Relaxed structures from a DFT study of gaseous AsOBr2; name: dibromooxoarsenic

They can include metastable forms and fragments. An ion may have rearranged or come apart. Learned potentials proposed many of the starting structures.

The neutral form of AsOBr2 (1 As, 2 Br and 1 O atoms, doublet), relaxed in ωB97X-D3(BJ):
4
pbc="F F F"
As -0.198 -0.373 -0.403
O -0.355 0.817 -1.497
Br -1.417 0.067 1.512
Br 1.97 -0.51 0.389

The cation of AsOBr2 (1 As, 2 Br and 1 O atoms, charge +1, singlet), relaxed in ωB97X-D3(BJ):
4
pbc="F F F"
As 0.359 -0.586 -1.141
O -0.959 0.285 -0.52
Br -1.202 1.001 1.135
Br 1.803 -0.699 0.526

The anion of AsOBr2 (1 As, 2 Br and 1 O atoms, charge -1, singlet), relaxed in ωB97X-D3(BJ):
4
pbc="F F F"
As -0.266 -0.467 -0.567
O -0.344 0.914 -1.414
Br -1.424 0.042 1.584
Br 2.034 -0.489 0.397
